Relaxed structures: P-3m1 MgCl2(0001) on Pm-3m KHgF3(100)

9 cells of MgCl2(0001) on 5 of KHgF3(100), with [1-100] along [011]; the film is strained by +1.9% and −2.0% in the plane and −0.1% along its normal. The learned potential PET-MAD placed the film on the substrate, for up to three pairs of terminations. DFT then relaxed up to 6 Å on each side of the interface, with the rest of the substrate held and the rest of the film rigid, and the same atoms of each slab alone.

The interface (72 Cl, 75 F, 25 Hg, 25 K and 36 Mg atoms), relaxed in r2SCAN+rVV10:
233
Lattice="4.5102 4.5102 0 -13.5307 9.0205 0 0 0 57.6" pbc="T T F"
F -2.383 2.967 7.297
F 2.127 2.967 7.297
F -6.893 7.477 7.297
F -2.383 7.477 7.297
F -6.893 11.988 7.297
K -4.629 4.198 7.657
K -0.119 4.198 7.657
K -9.139 8.708 7.657
K -4.629 8.708 7.657
K -9.139 13.219 7.657
F -0.188 1.912 9.053
F -9.208 6.422 9.053
F -4.698 6.422 9.053
F -0.188 6.422 9.053
F -9.208 10.932 9.053
Hg -2.447 2.162 9.371
Hg 2.063 2.162 9.371
Hg -6.957 6.672 9.371
Hg -2.447 6.672 9.371
Hg -6.957 11.182 9.371
F -2.755 4.448 9.898
F 1.755 4.448 9.898
F -11.776 8.958 9.898
F -7.265 8.958 9.898
F -2.755 8.958 9.898
F -1.782 2.24 11.543
F -6.292 6.75 11.543
F -1.782 6.75 11.543
F -10.802 11.26 11.543
F -6.292 11.26 11.543
K -4.793 4.516 11.702
K -0.283 4.516 11.702
K 4.227 4.516 11.702
K -9.303 9.026 11.702
K -4.793 9.026 11.702
Hg -2.255 2.255 13.77
F 0 2.255 13.77
Hg 2.255 2.255 13.77
F -6.765 4.51 13.77
F -2.255 4.51 13.77
F 2.255 4.51 13.77
F -9.021 6.765 13.77
Hg -6.765 6.765 13.77
F -4.51 6.765 13.77
Hg -2.255 6.765 13.77
F 0 6.765 13.77
F -11.276 9.021 13.77
F -6.765 9.021 13.77
F -9.021 11.276 13.77
Hg -6.765 11.276 13.77
K 0 0 16.025
F -2.255 2.255 16.025
F 2.255 2.255 16.025
K -4.51 4.51 16.025
K 0 4.51 16.025
F -6.765 6.765 16.025
F -2.255 6.765 16.025
K -9.021 9.021 16.025
K -4.51 9.021 16.025
F -6.765 11.276 16.025
Hg -2.255 2.255 18.28
F 0 2.255 18.28
Hg 2.255 2.255 18.28
F -6.765 4.51 18.28
F -2.255 4.51 18.28
F 2.255 4.51 18.28
F -9.021 6.765 18.28
Hg -6.765 6.765 18.28
F -4.51 6.765 18.28
Hg -2.255 6.765 18.28
F 0 6.765 18.28
F -11.276 9.021 18.28
F -6.765 9.021 18.28
F -9.021 11.276 18.28
Hg -6.765 11.276 18.28
K 0 0 20.535
F -2.255 2.255 20.535
F 2.255 2.255 20.535
K -4.51 4.51 20.535
K 0 4.51 20.535
F -6.765 6.765 20.535
F -2.255 6.765 20.535
K -9.021 9.021 20.535
K -4.51 9.021 20.535
F -6.765 11.276 20.535
Hg -2.255 2.255 22.79
F 0 2.255 22.79
Hg 2.255 2.255 22.79
F -6.765 4.51 22.79
F -2.255 4.51 22.79
F 2.255 4.51 22.79
F -9.021 6.765 22.79
Hg -6.765 6.765 22.79
F -4.51 6.765 22.79
Hg -2.255 6.765 22.79
F 0 6.765 22.79
F -11.276 9.021 22.79
F -6.765 9.021 22.79
F -9.021 11.276 22.79
Hg -6.765 11.276 22.79
K -0.01 4.45 24.815
K -4.563 4.604 24.792
K -4.472 8.975 24.836
F -2.565 1.741 24.991
F 2.075 2.804 24.97
F -7.146 6.4 25.005
F -1.942 7.325 24.989
K -8.962 8.645 25.046
F -6.159 11.076 24.964
K 4.147 4.527 25.068
F -2.313 4.562 26.471
F -4.455 6.71 26.623
F -8.852 10.997 26.714
F -11.57 9.186 26.793
F -0.351 2.278 26.949
F -6.808 8.651 26.95
Hg -2.293 6.707 27.113
Hg -6.838 11.152 27.145
Hg -2.421 2.248 27.209
Hg 2.144 2.187 27.171
Hg -6.798 6.593 27.267
F 2.422 4.204 27.521
F 0.001 6.652 27.498
F -9.336 6.885 27.546
F -2.344 9.028 27.575
Cl 0.503 4.39 30.037
Cl -2.022 6.884 30.039
Cl -4.517 9.407 30.048
Cl -0.471 0.903 30.057
Cl -2.989 3.413 30.051
Cl -5.488 5.92 30.064
Cl -7.999 8.428 30.072
Cl -10.501 10.892 30.094
Cl -7.03 11.926 30.103
Mg -0.968 2.902 31.425
Mg 2.52 3.923 31.395
Mg 0.022 6.385 31.391
Mg -9.491 6.909 31.407
Mg -5.997 7.933 31.443
Mg -2.516 8.929 31.392
Mg -3.506 5.4 31.465
Mg -12.034 9.424 31.481
Mg -8.499 10.401 31.49
Cl 1.027 2.425 32.816
Cl -5.015 3.883 32.766
Cl -1.485 4.913 32.797
Cl 2.019 5.921 32.785
Cl -7.492 6.409 32.797
Cl -3.982 7.418 32.806
Cl -10.009 8.901 32.824
Cl -6.48 9.93 32.83
Cl -9.026 12.43 32.822
Cl -0.455 0.932 35.901
Cl -2.961 3.438 35.901
Cl 0.547 4.44 35.901
Cl -5.467 5.943 35.901
Cl -1.959 6.945 35.901
Cl -7.972 8.449 35.901
Cl -4.464 9.451 35.901
Cl -10.478 10.954 35.901
Cl -6.97 11.957 35.901
Mg -0.952 2.941 37.267
Mg 2.556 3.943 37.267
Mg -3.458 5.446 37.267
Mg 0.05 6.449 37.267
Mg -9.472 6.95 37.267
Mg -5.964 7.952 37.267
Mg -2.456 8.954 37.267
Mg -11.977 9.455 37.267
Mg -8.469 10.458 37.267
Cl 1.056 2.443 38.632
Cl -4.958 3.947 38.632
Cl -1.45 4.949 38.632
Cl 2.058 5.951 38.632
Cl -7.463 6.452 38.632
Cl -3.955 7.455 38.632
Cl -9.969 8.958 38.632
Cl -6.461 9.96 38.632
Cl -8.967 12.466 38.632
Cl -0.455 0.932 41.74
Cl -2.961 3.438 41.74
Cl 0.547 4.44 41.74
Cl -5.467 5.943 41.74
Cl -1.959 6.945 41.74
Cl -7.972 8.449 41.74
Cl -4.464 9.451 41.74
Cl -10.478 10.954 41.74
Cl -6.97 11.957 41.74
Mg -0.952 2.941 43.107
Mg 2.556 3.943 43.107
Mg -3.458 5.446 43.107
Mg 0.05 6.449 43.107
Mg -9.472 6.95 43.107
Mg -5.964 7.952 43.107
Mg -2.456 8.954 43.107
Mg -11.977 9.455 43.107
Mg -8.469 10.458 43.107
Cl 1.056 2.443 44.472
Cl -4.958 3.947 44.472
Cl -1.45 4.949 44.472
Cl 2.058 5.951 44.472
Cl -7.463 6.452 44.472
Cl -3.955 7.455 44.472
Cl -9.969 8.958 44.472
Cl -6.461 9.96 44.472
Cl -8.967 12.466 44.472
Cl -0.419 0.973 47.541
Cl -2.925 3.479 47.541
Cl 0.583 4.481 47.541
Cl -5.431 5.984 47.541
Cl -1.923 6.987 47.541
Cl -7.936 8.49 47.541
Cl -4.428 9.492 47.541
Cl -10.442 10.996 47.541
Cl -6.934 11.998 47.541
Mg -0.918 2.982 48.906
Mg 2.59 3.985 48.906
Mg -3.424 5.488 48.906
Mg 0.085 6.49 48.906
Mg -9.437 6.992 48.906
Mg -5.929 7.994 48.906
Mg -2.421 8.996 48.906
Mg -11.943 9.497 48.906
Mg -8.435 10.5 48.906
Cl 1.091 2.484 50.28
Cl -4.922 3.987 50.28
Cl -1.414 4.99 50.28
Cl 2.094 5.992 50.28
Cl -7.428 6.493 50.28
Cl -3.92 7.495 50.28
Cl -9.934 8.999 50.28
Cl -6.426 10.001 50.28
Cl -8.931 12.507 50.28

The strained slab of P-3m1 MgCl2(0001) alone (72 Cl and 36 Mg atoms), relaxed in r2SCAN+rVV10:
108
Lattice="4.5102 4.5102 0 -13.5307 9.0205 0 0 0 33.6" pbc="T T F"
Cl -0.523 0.843 6.7
Cl -3.028 3.349 6.7
Cl 0.479 4.35 6.7
Cl -5.534 5.855 6.7
Cl -2.026 6.857 6.699
Cl -8.04 8.36 6.7
Cl -4.532 9.362 6.699
Cl -10.546 10.865 6.7
Cl -7.038 11.868 6.7
Mg -1.022 2.852 8.078
Mg 2.487 3.854 8.077
Mg -3.526 5.358 8.077
Mg -0.019 6.361 8.076
Mg -9.541 6.861 8.077
Mg -6.032 7.864 8.077
Mg -2.524 8.866 8.076
Mg -12.046 9.367 8.078
Mg -8.538 10.369 8.078
Cl 0.989 2.354 9.443
Cl -5.024 3.858 9.443
Cl -1.516 4.861 9.443
Cl 1.992 5.862 9.443
Cl -7.53 6.364 9.443
Cl -4.021 7.367 9.442
Cl -10.035 8.869 9.443
Cl -6.528 9.871 9.444
Cl -9.033 12.377 9.444
Cl -0.473 0.889 12.522
Cl -2.979 3.394 12.522
Cl 0.529 4.396 12.522
Cl -5.485 5.9 12.522
Cl -1.977 6.902 12.522
Cl -7.99 8.406 12.522
Cl -4.482 9.408 12.522
Cl -10.496 10.911 12.522
Cl -6.988 11.914 12.522
Mg -0.97 2.897 13.889
Mg 2.538 3.9 13.889
Mg -3.476 5.403 13.889
Mg 0.032 6.405 13.889
Mg -9.489 6.906 13.889
Mg -5.981 7.909 13.889
Mg -2.474 8.911 13.889
Mg -11.995 9.412 13.889
Mg -8.487 10.414 13.889
Cl 1.038 2.4 15.254
Cl -4.976 3.903 15.254
Cl -1.468 4.906 15.254
Cl 2.04 5.908 15.254
Cl -7.481 6.409 15.254
Cl -3.973 7.411 15.254
Cl -9.987 8.915 15.254
Cl -6.479 9.917 15.254
Cl -8.985 12.423 15.254
Cl -0.473 0.889 18.362
Cl -2.979 3.394 18.362
Cl 0.529 4.396 18.362
Cl -5.485 5.9 18.362
Cl -1.977 6.902 18.362
Cl -7.99 8.406 18.362
Cl -4.482 9.408 18.362
Cl -10.496 10.911 18.362
Cl -6.988 11.914 18.362
Mg -0.97 2.897 19.728
Mg 2.538 3.9 19.728
Mg -3.476 5.403 19.728
Mg 0.032 6.405 19.728
Mg -9.489 6.906 19.728
Mg -5.981 7.909 19.728
Mg -2.474 8.911 19.728
Mg -11.995 9.412 19.728
Mg -8.487 10.414 19.728
Cl 1.038 2.4 21.093
Cl -4.976 3.903 21.093
Cl -1.468 4.906 21.093
Cl 2.04 5.908 21.093
Cl -7.481 6.409 21.093
Cl -3.973 7.411 21.093
Cl -9.987 8.915 21.093
Cl -6.479 9.917 21.093
Cl -8.985 12.423 21.093
Cl -0.437 0.93 24.162
Cl -2.943 3.436 24.162
Cl 0.565 4.438 24.162
Cl -5.449 5.941 24.162
Cl -1.941 6.944 24.162
Cl -7.954 8.447 24.162
Cl -4.446 9.449 24.162
Cl -10.46 10.953 24.162
Cl -6.952 11.955 24.162
Mg -0.936 2.939 25.527
Mg 2.572 3.942 25.527
Mg -3.441 5.445 25.527
Mg 0.067 6.447 25.527
Mg -9.455 6.948 25.527
Mg -5.947 7.951 25.527
Mg -2.439 8.953 25.527
Mg -11.961 9.454 25.527
Mg -8.453 10.456 25.527
Cl 1.073 2.441 26.901
Cl -4.94 3.944 26.901
Cl -1.432 4.947 26.901
Cl 2.076 5.949 26.901
Cl -7.446 6.45 26.901
Cl -3.938 7.452 26.901
Cl -9.951 8.956 26.901
Cl -6.443 9.958 26.901
Cl -8.949 12.463 26.901

The interface (72 Cl, 75 F, 25 Hg, 25 K and 36 Mg atoms), relaxed in r2SCAN+rVV10:
233
Lattice="4.5102 4.5102 0 -13.5307 9.0205 0 0 0 56" pbc="T T F"
Hg -2.267 2.246 6.624
Hg 2.244 2.246 6.624
Hg -6.777 6.756 6.624
Hg -2.267 6.756 6.624
Hg -6.777 11.267 6.624
F -2.27 4.5 6.731
F 2.241 4.5 6.731
F -11.29 9.01 6.731
F -6.78 9.01 6.731
F -2.27 9.01 6.731
F -0.011 2.241 6.755
F -9.032 6.752 6.755
F -4.521 6.752 6.755
F -0.011 6.752 6.755
F -9.032 11.262 6.755
K -4.516 4.496 8.777
K -0.006 4.496 8.777
K -9.026 9.007 8.777
K -4.516 9.007 8.777
K -9.026 13.517 8.777
F -2.257 2.251 8.903
F 2.253 2.251 8.903
F -6.768 6.761 8.903
F -2.257 6.761 8.903
F -6.768 11.271 8.903
Hg -2.255 2.255 11.148
F 0 2.255 11.148
Hg 2.255 2.255 11.148
F -6.765 4.51 11.148
F -2.255 4.51 11.148
F 2.255 4.51 11.148
F -9.021 6.765 11.148
Hg -6.765 6.765 11.148
F -4.51 6.765 11.148
Hg -2.255 6.765 11.148
F 0 6.765 11.148
F -11.276 9.021 11.148
F -6.765 9.021 11.148
F -9.021 11.276 11.148
Hg -6.765 11.276 11.148
K 0 0 13.403
F -2.255 2.255 13.403
F 2.255 2.255 13.403
K -4.51 4.51 13.403
K 0 4.51 13.403
F -6.765 6.765 13.403
F -2.255 6.765 13.403
K -9.021 9.021 13.403
K -4.51 9.021 13.403
F -6.765 11.276 13.403
Hg -2.255 2.255 15.658
F 0 2.255 15.658
Hg 2.255 2.255 15.658
F -6.765 4.51 15.658
F -2.255 4.51 15.658
F 2.255 4.51 15.658
F -9.021 6.765 15.658
Hg -6.765 6.765 15.658
F -4.51 6.765 15.658
Hg -2.255 6.765 15.658
F 0 6.765 15.658
F -11.276 9.021 15.658
F -6.765 9.021 15.658
F -9.021 11.276 15.658
Hg -6.765 11.276 15.658
K 0 0 17.913
F -2.255 2.255 17.913
F 2.255 2.255 17.913
K -4.51 4.51 17.913
K 0 4.51 17.913
F -6.765 6.765 17.913
F -2.255 6.765 17.913
K -9.021 9.021 17.913
K -4.51 9.021 17.913
F -6.765 11.276 17.913
Hg -2.255 2.255 20.168
F 0 2.255 20.168
Hg 2.255 2.255 20.168
F -6.765 4.51 20.168
F -2.255 4.51 20.168
F 2.255 4.51 20.168
F -9.021 6.765 20.168
Hg -6.765 6.765 20.168
F -4.51 6.765 20.168
Hg -2.255 6.765 20.168
F 0 6.765 20.168
F -11.276 9.021 20.168
F -6.765 9.021 20.168
F -9.021 11.276 20.168
Hg -6.765 11.276 20.168
K 4.303 4.375 22.149
K -0.132 4.261 22.21
K -4.707 4.609 22.228
K -8.936 8.774 22.195
F -2.241 7.436 22.326
K -4.476 9.029 22.274
F -1.681 2.006 22.388
F 2.082 2.808 22.397
F -7.19 6.584 22.418
F -6.139 11.227 22.363
F -2.601 4.457 23.776
F 0.051 6.204 23.921
F -11.878 9.049 23.935
F -9.029 10.74 23.908
F -4.499 6.791 24.047
Hg -2.163 6.67 24.395
F -6.526 9.057 24.391
Hg -2.257 2.275 24.533
Hg -11.227 11.253 24.538
Hg -6.806 11.388 24.464
Hg -6.75 6.765 24.616
F -6.679 4.46 24.861
F -0.002 2.562 25.023
F 2.539 4.488 25.052
F -9.014 6.878 25.051
K -4.483 8.895 26.117
K -4.399 4.789 26.2
K -8.745 9.218 26.217
K 0.083 4.845 26.258
K -13.227 9.14 26.271
F -3.098 2.585 26.528
F -2.208 6.182 26.505
F -10.959 10.434 26.545
F -7.376 11.403 26.553
F -6.061 6.934 26.697
Cl -1.686 4.154 29.147
Cl -7.744 5.637 29.14
Cl -0.704 7.677 29.128
Cl -10.217 8.174 29.115
Cl -6.717 9.158 29.122
Cl -9.246 11.697 29.146
Cl 0.756 1.654 29.18
Cl 1.799 5.128 29.167
Cl -4.21 6.665 29.159
Mg -3.208 2.663 30.487
Mg -5.714 5.16 30.518
Mg -2.203 6.17 30.498
Mg -8.228 7.663 30.509
Mg -4.717 8.661 30.542
Mg -10.726 10.176 30.491
Mg -7.22 11.179 30.466
Mg 0.284 3.655 30.577
Mg 3.797 4.648 30.581
Cl -1.228 2.156 31.918
Cl 2.3 3.138 31.919
Cl -3.699 4.664 31.879
Cl -0.201 5.689 31.891
Cl -6.228 7.165 31.888
Cl -2.698 8.173 31.894
Cl -12.205 8.664 31.884
Cl -8.713 9.682 31.863
Cl -5.226 10.682 31.875
Cl 0.835 1.687 34.987
Cl -1.67 4.192 34.987
Cl 1.838 5.195 34.987
Cl -7.684 5.696 34.987
Cl -4.176 6.698 34.987
Cl -0.668 7.7 34.987
Cl -10.19 8.201 34.987
Cl -6.682 9.204 34.987
Cl -9.187 11.71 34.987
Mg -3.169 2.693 36.353
Mg 0.339 3.695 36.353
Mg 3.847 4.698 36.353
Mg -5.675 5.199 36.353
Mg -2.167 6.201 36.353
Mg -8.181 7.705 36.353
Mg -4.673 8.707 36.353
Mg -10.686 10.21 36.353
Mg -7.178 11.213 36.353
Cl -1.161 2.196 37.718
Cl 2.347 3.198 37.718
Cl -3.667 4.702 37.718
Cl -0.159 5.704 37.718
Cl -6.173 7.207 37.718
Cl -2.665 8.21 37.718
Cl -12.186 8.711 37.718
Cl -8.678 9.713 37.718
Cl -5.17 10.715 37.718
Cl 0.835 1.687 40.826
Cl -1.67 4.192 40.826
Cl 1.838 5.195 40.826
Cl -7.684 5.696 40.826
Cl -4.176 6.698 40.826
Cl -0.668 7.7 40.826
Cl -10.19 8.201 40.826
Cl -6.682 9.204 40.826
Cl -9.187 11.71 40.826
Mg -3.169 2.693 42.193
Mg 0.339 3.695 42.193
Mg 3.847 4.698 42.193
Mg -5.675 5.199 42.193
Mg -2.167 6.201 42.193
Mg -8.181 7.705 42.193
Mg -4.673 8.707 42.193
Mg -10.686 10.21 42.193
Mg -7.178 11.213 42.193
Cl -1.161 2.196 43.558
Cl 2.347 3.198 43.558
Cl -3.667 4.702 43.558
Cl -0.159 5.704 43.558
Cl -6.173 7.207 43.558
Cl -2.665 8.21 43.558
Cl -12.186 8.711 43.558
Cl -8.678 9.713 43.558
Cl -5.17 10.715 43.558
Cl 0.872 1.728 46.627
Cl -1.634 4.234 46.627
Cl 1.874 5.236 46.627
Cl -7.648 5.737 46.627
Cl -4.14 6.739 46.627
Cl -0.632 7.742 46.627
Cl -10.154 8.243 46.627
Cl -6.646 9.245 46.627
Cl -9.151 11.751 46.627
Mg -3.135 2.735 47.992
Mg 0.373 3.737 47.992
Mg 3.881 4.74 47.992
Mg -5.641 5.241 47.992
Mg -2.133 6.243 47.992
Mg -8.146 7.747 47.992
Mg -4.638 8.749 47.992
Mg -10.652 10.252 47.992
Mg -7.144 11.255 47.992
Cl -1.126 2.237 49.366
Cl 2.382 3.239 49.366
Cl -3.631 4.742 49.366
Cl -0.123 5.745 49.366
Cl -6.137 7.248 49.366
Cl -2.629 8.25 49.366
Cl -12.151 8.751 49.366
Cl -8.643 9.754 49.366
Cl -5.135 10.756 49.366
